Relaxed structures: Pnma YScO3(100) on Fm-3m BaF2(110)

2 cells of YScO3(100) on 3 of BaF2(110), with [010] along [1-1-2]; the film is strained by −1.6% and −4.4% in the plane and +2.2% along its normal. The learned potential PET-MAD placed the film on the substrate, for up to three pairs of terminations. DFT then relaxed up to 6 Å on each side of the interface, with the rest of the substrate held and the rest of the film rigid, and the same atoms of each slab alone.

The interface (27 Ba, 54 F, 84 O, 28 Sc and 28 Y atoms), relaxed in r2SCAN+rVV10:
221
Lattice="4.3524 6.1552 0 -8.7048 6.1552 0 0 0 53.76" pbc="T T F"
F -6.527 4.73 7.426
F -2.175 4.73 7.426
F 2.177 4.73 7.426
F -6.528 7.579 7.436
F -2.176 7.579 7.436
F 2.176 7.579 7.436
Ba -0.001 0 7.513
Ba -4.354 6.155 7.513
Ba -0.001 6.155 7.513
Ba -2.179 3.079 9.491
Ba 2.174 3.079 9.491
Ba -2.179 9.234 9.491
F 0 1.529 9.571
F -4.354 4.629 9.569
F -0.001 4.629 9.569
F -4.352 7.684 9.571
F 0 7.684 9.571
F -4.354 10.784 9.569
F -2.177 1.545 11.733
F -2.175 4.61 11.733
F 2.177 4.61 11.733
F -6.53 7.7 11.733
F -2.177 7.7 11.733
F -2.176 10.765 11.733
Ba -0.002 0 11.765
Ba -4.354 6.156 11.765
Ba -0.002 6.156 11.765
F 0 1.539 13.931
Ba -2.176 3.078 13.931
Ba 2.176 3.078 13.931
F -4.352 4.616 13.931
F 0 4.616 13.931
F -4.352 7.694 13.931
F 0 7.694 13.931
Ba -2.176 9.233 13.931
F -4.352 10.772 13.931
Ba 0 0 16.107
F -2.176 1.539 16.107
F -6.529 4.616 16.107
F -2.176 4.616 16.107
F 2.176 4.616 16.107
Ba -4.352 6.155 16.107
Ba 0 6.155 16.107
F -6.529 7.694 16.107
F -2.176 7.694 16.107
F 0 1.539 18.283
Ba -2.176 3.078 18.283
Ba 2.176 3.078 18.283
F -4.352 4.616 18.283
F 0 4.616 18.283
F -4.352 7.694 18.283
F 0 7.694 18.283
Ba -2.176 9.233 18.283
F -4.352 10.772 18.283
F -2.225 4.637 20.427
Ba 0.012 6.118 20.442
F 2.161 7.653 20.401
F 2.201 4.569 20.497
Ba -4.385 6.191 20.529
F -6.544 7.714 20.494
F -2.154 7.698 20.488
F -2.177 10.765 20.461
Ba -4.347 12.291 20.477
Ba -2.263 3.111 22.497
F -0.082 4.556 22.547
F -0.162 1.617 22.622
F -4.439 4.572 22.642
Ba -2.17 9.204 22.642
F -4.296 10.676 22.641
F 0.007 7.624 22.665
Ba -6.519 9.178 22.711
F -4.162 7.638 22.773
F -6.495 6.827 23.9
F 2.056 5.16 24.259
F -2.232 4.644 24.459
Ba -0.057 0.065 24.681
Ba -0.253 6.102 24.729
Ba -4.41 5.827 25.052
F -1.679 8.361 25.104
F -2.733 10.732 26.161
F 1.63 7.215 26.299
O -4.354 3.941 27.009
O -2.534 6.531 27.023
O -0.014 0.801 27.097
O 1.864 3.588 27.111
O -5.628 6.838 27.422
Y -1.9 8.815 27.41
O -1.354 3.807 27.513
Sc -3.03 2.701 27.828
Y 2.459 5.691 27.808
Sc -7.314 5.784 27.946
Sc -1.051 5.7 28.122
Sc -5.347 8.755 28.054
O -0.288 7.598 28.212
O -4.526 10.617 28.248
Y 0.251 2.638 28.31
Y -4.086 5.654 28.449
O 2.384 7.489 29.134
O -3.561 8.229 29.063
O -1.893 10.527 29.064
O 0.729 5.219 29.155
O -3.543 3.556 29.758
O -1.99 5.859 29.827
O -7.872 6.621 29.792
O -6.286 8.956 29.797
Y 0.376 7.251 30.431
Y -3.982 10.287 30.434
O -0.331 3.054 30.527
O -4.696 6.128 30.573
Sc -0.825 1.111 30.879
Sc -5.2 4.161 30.872
Sc 1.302 4.192 30.906
Sc -3.039 7.289 30.884
O 2.997 5.312 31.163
O -1.356 8.383 31.217
Y -2.031 4.197 31.327
Y -6.368 7.3 31.332
O 0.265 5.568 32.017
O 1.884 7.853 32.003
O -4.115 8.633 32
O -2.481 10.91 32.004
O 0.245 0.929 32.694
O 1.866 3.217 32.694
O -4.107 4.007 32.694
O -2.486 6.295 32.694
Y 2.35 5.767 33.388
Y -2.002 8.845 33.388
O -1.356 3.772 33.463
O -5.709 6.85 33.463
Sc -3.016 2.639 33.806
Sc -7.368 5.717 33.806
Sc -0.839 5.715 33.806
Sc -5.191 8.793 33.806
O -0.321 7.659 34.149
O -4.673 10.736 34.149
Y 0.326 2.589 34.22
Y -4.026 5.667 34.22
O 0.812 5.135 34.912
O 2.43 7.426 34.915
O -3.54 8.212 34.912
O -1.923 10.504 34.915
O -3.54 3.597 35.619
O -1.921 5.885 35.617
O -7.893 6.675 35.619
O -6.273 8.963 35.617
Y 0.327 7.204 36.312
Y -4.025 10.281 36.312
O -0.319 3.043 36.383
O -4.672 6.121 36.383
Sc -0.838 1.099 36.725
Sc -5.191 4.177 36.725
Sc 1.34 4.178 36.724
Sc -3.013 7.255 36.724
Y -2.003 4.228 37.143
O 2.997 5.311 37.069
Y -6.356 7.305 37.143
O -1.355 8.389 37.069
O 0.25 5.546 37.838
O 1.865 7.836 37.836
O -4.103 8.623 37.838
O -2.487 10.914 37.836
O 0.245 0.929 38.538
O 1.866 3.217 38.538
O -4.107 4.007 38.538
O -2.486 6.295 38.538
Y 2.35 5.767 39.231
Y -2.002 8.845 39.231
O -1.356 3.772 39.306
O -5.709 6.85 39.306
Sc -3.016 2.639 39.65
Sc -7.368 5.717 39.65
Sc -0.839 5.715 39.649
Sc -5.191 8.793 39.649
O -0.321 7.659 39.993
O -4.673 10.736 39.993
Y 0.326 2.589 40.064
Y -4.026 5.667 40.064
O 0.812 5.135 40.756
O 2.43 7.426 40.758
O -3.54 8.212 40.756
O -1.923 10.504 40.758
O -3.538 3.607 41.429
O -1.923 5.889 41.43
O -7.891 6.685 41.429
O -6.275 8.966 41.43
Y 0.331 7.197 42.126
Y -4.021 10.274 42.126
O -0.312 3.036 42.279
O -4.664 6.114 42.279
Sc -0.825 1.07 42.563
Sc -5.177 4.148 42.563
Sc 1.371 4.174 42.565
Sc -2.982 7.252 42.565
O 3.023 5.294 42.936
O -1.329 8.372 42.936
Y -2.031 4.252 42.997
Y -6.383 7.329 42.997
O 0.229 5.53 43.637
O 1.868 7.849 43.637
O -4.123 8.608 43.637
O -2.484 10.926 43.637
O 0.316 0.875 44.302
O 1.936 3.163 44.302
O -4.036 3.952 44.302
O -2.417 6.241 44.302
Y 2.472 5.685 45.19
Y -1.881 8.762 45.19
O -1.545 3.909 45.299
O -5.898 6.987 45.299
Sc -2.967 2.452 45.421
Sc -7.319 5.53 45.421
Sc -0.644 5.734 45.422
Sc -4.997 8.811 45.422
Y 0.191 2.68 45.679
Y -4.161 5.758 45.679
O -0.259 7.615 45.948
O -4.611 10.693 45.948
O -1.522 1.395 46.312
O -5.874 4.473 46.312
O 0.832 4.723 46.312
O -3.52 7.801 46.312

The strained slab of Pnma YScO3(100) alone (84 O, 28 Sc and 28 Y atoms), relaxed in r2SCAN+rVV10:
140
Lattice="4.3524 6.1552 0 -8.7048 6.1552 0 0 0 33.6" pbc="T T F"
O -0.364 0.627 7.215
O 1.632 3.452 7.215
O -4.716 3.706 7.216
O -2.719 6.529 7.213
O -1.627 3.638 7.581
O -5.979 6.716 7.58
Y 2.271 5.499 7.837
Y -2.081 8.576 7.837
Sc -3.274 2.649 8.101
Sc -1.243 5.52 8.099
Sc -7.625 5.726 8.1
Sc -5.597 8.598 8.098
O -0.334 7.34 8.211
O -4.686 10.417 8.21
Y -0.005 2.491 8.343
Y -4.356 5.571 8.342
O 0.525 5.012 9.217
O 2.148 7.306 9.217
O -3.828 8.087 9.216
O -2.206 10.383 9.218
O -3.762 3.403 9.888
O -2.123 5.726 9.884
O -8.114 6.484 9.886
O -6.474 8.805 9.885
Y 0.139 7.007 10.523
Y -4.214 10.082 10.523
O -0.562 2.884 10.591
O -4.915 5.962 10.591
Sc -1.067 0.952 10.961
Sc -5.421 4.03 10.96
Sc 1.091 4.005 10.959
Sc -3.262 7.082 10.959
O 2.773 5.143 11.236
O -1.58 8.22 11.236
Y -2.223 4.058 11.405
Y -6.575 7.136 11.405
O 0.029 5.367 12.091
O 1.645 7.653 12.091
O -4.325 8.444 12.09
O -2.708 10.73 12.091
O 0.028 0.754 12.769
O 1.649 3.041 12.77
O -4.324 3.831 12.769
O -2.704 6.119 12.77
O -1.574 3.596 13.538
Y 2.133 5.592 13.463
O -5.926 6.674 13.538
Y -2.22 8.669 13.463
Sc -3.233 2.463 13.881
Sc -7.585 5.541 13.881
Sc -1.056 5.54 13.881
Sc -5.409 8.617 13.881
O -0.538 7.483 14.224
O -4.891 10.56 14.224
Y 0.109 2.413 14.295
Y -4.244 5.491 14.295
O 0.595 4.959 14.987
O 2.212 7.251 14.99
O -3.757 8.037 14.987
O -2.14 10.328 14.99
O -3.758 3.421 15.694
O -2.138 5.71 15.693
O -8.11 6.499 15.694
O -6.491 8.787 15.693
Y 0.11 7.028 16.387
Y -4.243 10.105 16.387
O -0.537 2.867 16.458
O -4.889 5.945 16.458
Sc -1.056 0.924 16.8
Sc -5.408 4.001 16.8
Sc 1.122 4.002 16.799
Sc -3.23 7.08 16.799
O 2.78 5.136 17.144
O -1.573 8.213 17.144
Y -2.221 4.052 17.219
Y -6.573 7.13 17.219
O 0.032 5.37 17.913
O 1.648 7.66 17.911
O -4.32 8.448 17.913
O -2.705 10.738 17.911
O 0.028 0.754 18.613
O 1.649 3.041 18.613
O -4.324 3.831 18.613
O -2.704 6.119 18.613
Y 2.133 5.592 19.306
Y -2.22 8.669 19.306
O -1.574 3.596 19.381
O -5.926 6.674 19.381
Sc -3.233 2.463 19.725
Sc -7.585 5.541 19.725
Sc -1.056 5.54 19.724
Sc -5.409 8.617 19.724
Y 0.109 2.413 20.139
Y -4.244 5.491 20.139
O -0.538 7.483 20.068
O -4.891 10.56 20.068
O 0.595 4.959 20.831
O 2.212 7.251 20.833
O -3.757 8.037 20.831
O -2.14 10.328 20.833
O -3.756 3.432 21.504
O -2.14 5.713 21.505
O -8.108 6.509 21.504
O -6.493 8.79 21.505
Y 0.114 7.021 22.201
Y -4.239 10.098 22.201
O -0.529 2.86 22.354
O -4.882 5.938 22.354
Sc -1.042 0.894 22.638
Sc -5.395 3.972 22.638
Sc 1.153 3.998 22.64
Sc -3.199 7.076 22.64
O 2.806 5.118 23.011
O -1.547 8.196 23.011
Y -2.249 4.076 23.072
Y -6.601 7.153 23.072
O 0.012 5.354 23.712
O 1.651 7.673 23.713
O -4.341 8.432 23.712
O -2.702 10.75 23.713
O 0.099 0.699 24.377
O 1.718 2.988 24.377
O -4.254 3.776 24.377
O -2.634 6.065 24.377
Y 2.255 5.509 25.265
Y -2.098 8.587 25.265
O -1.763 3.734 25.374
O -6.115 6.811 25.374
Sc -3.184 2.276 25.496
Sc -7.536 5.354 25.496
Sc -0.862 5.558 25.497
Sc -5.214 8.636 25.497
Y -0.026 2.504 25.754
Y -4.379 5.582 25.754
O -0.476 7.44 26.023
O -4.829 10.517 26.023
O 0.615 4.547 26.387
O 2.613 7.375 26.387
O -3.738 7.625 26.387
O -1.739 10.452 26.387
